Relaxed structures: In0.4375Ga0.5625As/In0.4375Al0.1875Ga0.375As0.875Sb0.125 on In0.375Al0.625As(001)

Each layer is strained to the substrate's lattice, and an alloy is one quasirandom cell.

Bulk In0.4375Al0.1875Ga0.375As0.875Sb0.125, strained in its (001) plane (3 Al, 14 As, 6 Ga, 7 In and 2 Sb atoms), relaxed in r2SCAN+rVV10:
32
Lattice="8.235 0 0 0 8.235 0 0 0 11.9432" pbc="T T T"
In 4.068 4.136 0.772
Ga 4.085 8.22 0.796
In 0.029 0.051 0.888
In 0.055 4.049 0.863
As 6.05 8.155 2.251
As 2.189 0.007 2.373
As 6.157 4.207 2.357
As 2.088 4.103 2.495
Al 2.107 2.02 3.797
In 6.13 2.019 3.788
Al 2.09 6.209 3.782
Ga 6.133 6.229 3.767
As -0.001 6.303 5.11
As 0.102 1.942 5.194
As 4.11 6.194 5.225
As 4.018 2.044 5.301
Ga 4.136 4.121 6.598
In 8.216 4.145 6.607
Ga 4.083 0.002 6.668
Ga 0.049 8.221 6.669
As 6.173 0.024 7.959
As 6.062 4.088 8.057
As 2.081 0.016 8.155
Sb 2.174 4.11 8.286
In 6.041 6.21 9.55
Ga 2.176 6.315 9.648
In 6.144 2.017 9.655
Al 2.09 1.918 9.761
As 0.074 2.033 11.147
Sb 0.064 6.183 11.101
As 4.032 6.301 11.219
As 4.046 1.936 11.253

A superlattice of the two layers (5 Al, 46 As, 22 Ga, 21 In and 2 Sb atoms), relaxed in r2SCAN:
96
Lattice="8.235 0 0 0 8.235 0 0 0 35.4909" pbc="T T T"
In 8.221 4.159 0.7
In 8.217 8.192 0.748
Ga 4.116 4.163 0.75
Ga 4.119 8.186 0.787
As 6.076 4.121 2.226
As 2.145 4.229 2.182
As 2.137 8.125 2.229
As 6.085 8.232 2.277
Ga 6.12 2.081 3.646
Ga 6.129 6.157 3.637
In 2.098 2.079 3.671
Ga 2.103 6.157 3.671
As 8.223 6.094 4.973
As 8.115 2.155 5.073
As 4.128 6.172 5.094
As 4.226 2.057 5.197
Ga 4.149 4.149 6.515
Ga 8.186 4.159 6.497
Ga 4.161 8.198 6.523
In 8.195 8.208 6.524
As 2.061 4.12 7.826
As 2.17 0.004 7.926
As 6.156 4.223 7.95
As 6.067 8.135 8.05
In 2.131 2.092 9.483
In 6.123 2.089 9.488
In 2.118 6.149 9.478
Ga 6.121 6.152 9.481
As 8.13 6.16 10.86
As 0.009 2.073 10.976
As 4.229 6.149 11.064
As 4.13 2.077 11.184
Ga 4.165 4.149 12.534
In 8.194 4.154 12.525
Ga 4.166 8.196 12.492
In 8.197 8.197 12.475
As 2.167 4.22 13.941
As 2.158 8.129 13.893
As 6.087 8.234 14.034
As 6.072 4.115 14.084
In 2.113 2.04 15.395
Ga 2.118 6.192 15.381
Ga 6.128 6.192 15.439
Ga 6.117 2.039 15.454
As 0.03 6.175 16.698
As 8.15 2.064 16.82
As 4.097 6.254 16.861
As 4.198 1.972 16.983
In 0.012 4.163 18.374
In 4.12 4.155 18.431
In 0.023 8.195 18.354
Ga 4.118 8.189 18.377
As 6.09 8.114 19.818
As 2.168 8.227 19.888
As 2.048 4.121 20.028
As 6.2 4.239 19.987
Al 2.087 2.019 21.322
In 6.165 2.002 21.336
Al 2.086 6.214 21.339
Ga 6.146 6.24 21.387
As 0.018 6.31 22.702
As 0.116 1.939 22.767
As 4.018 2.041 22.823
As 4.099 6.201 22.801
Ga 4.077 0.014 24.233
Ga 4.128 4.111 24.155
In 8.223 4.143 24.185
Ga 0.056 8.226 24.25
As 6.171 0.027 25.53
As 6.057 4.086 25.624
As 2.082 0.026 25.732
Sb 2.178 4.11 25.868
In 6.044 6.21 27.126
In 6.146 2.017 27.233
Ga 2.173 6.325 27.228
Al 2.083 1.917 27.342
As 0.073 2.025 28.738
Sb 0.065 6.185 28.698
As 4.04 1.923 28.822
As 4.03 6.315 28.795
In 4.055 4.13 30.255
Ga 4.081 8.225 30.337
In 0.025 0.052 30.444
In 0.069 4.039 30.405
As 6.129 4.187 31.838
As 6.037 8.168 31.81
As 2.192 0.014 31.937
As 2.123 4.092 32.022
In 6.082 2.051 33.342
Al 2.109 6.191 33.32
Ga 6.11 6.185 33.258
Al 2.138 2.034 33.372
As 8.207 6.2 34.557
As 0.085 2.037 34.688
As 4.134 6.182 34.782
As 4.019 2.049 34.952
